Relaxed surfaces of Au5CuAs (P4/mmm)

Miller indices refer to the conventional cell with roughly a = 4.0 Å, c = 7.1 Å. A slab's termination, or an adsorbate's site, needn't be the most stable one. Unless it was free, the lattice is the bulk crystal's, which may come from another functional.

A (001) slab (2 As, 10 Au and 2 Cu atoms), relaxed in RPBE:
14
Lattice="5.9421 0 0 0 5.9421 0 0 0 21.7497" pbc="T T F"
As 0 0 7.442
Au 1.509 1.509 8.894
Au 4.433 1.509 8.894
Au 1.509 4.433 8.894
Au 4.433 4.433 8.894
Au 2.971 2.971 10.796
Cu 2.971 0 10.875
Cu 0 2.971 10.875
Au 0 0 10.954
Au 1.462 1.462 12.855
Au 4.48 1.462 12.855
Au 1.462 4.48 12.855
Au 4.48 4.48 12.855
As 2.971 2.971 14.308

A (001) slab with CO2H added as an adsorbate (2 As, 10 Au, 1 C, 2 Cu, 1 H and 2 O atoms), relaxed in RPBE with the first 9 atoms held:
18
Lattice="5.9421 0 0 0 5.9421 0 0 0 21.7497" pbc="T T F"
As 0 0 6.192
Au 1.509 1.509 7.644
Au 4.433 1.509 7.644
Au 1.509 4.433 7.644
Au 4.433 4.433 7.644
Au 2.971 2.971 9.546
Cu 2.971 0 9.625
Cu 0 2.971 9.625
Au 0 0 9.704
Au 1.443 1.449 11.607
Au 4.498 1.448 11.607
Au 1.444 4.509 11.618
Au 4.5 4.508 11.619
As 2.972 2.966 13.011
C 2.988 2.661 15.09
H 3.013 4.579 15.324
O 2.984 1.541 15.53
O 3.006 3.765 15.866

A (001) slab with CO2H added as an adsorbate (2 As, 10 Au, 1 C, 2 Cu, 1 H and 2 O atoms), relaxed in RPBE with the first 9 atoms held:
18
Lattice="5.9421 0 0 0 5.9421 0 0 0 21.7497" pbc="T T F"
As 0 0 6.192
Au 1.509 1.509 7.644
Au 4.433 1.509 7.644
Au 1.509 4.433 7.644
Au 4.433 4.433 7.644
Au 2.971 2.971 9.546
Cu 2.971 0 9.625
Cu 0 2.971 9.625
Au 0 0 9.704
Au 1.601 1.414 11.549
Au 4.481 4.389 11.522
Au 1.459 4.468 11.528
Au 4.723 1.332 12.125
As 2.924 2.997 13.039
C 5.308 0.906 14.159
H 5.593 2.788 14.41
O 5.296 5.726 14.595
O 5.678 1.96 14.922
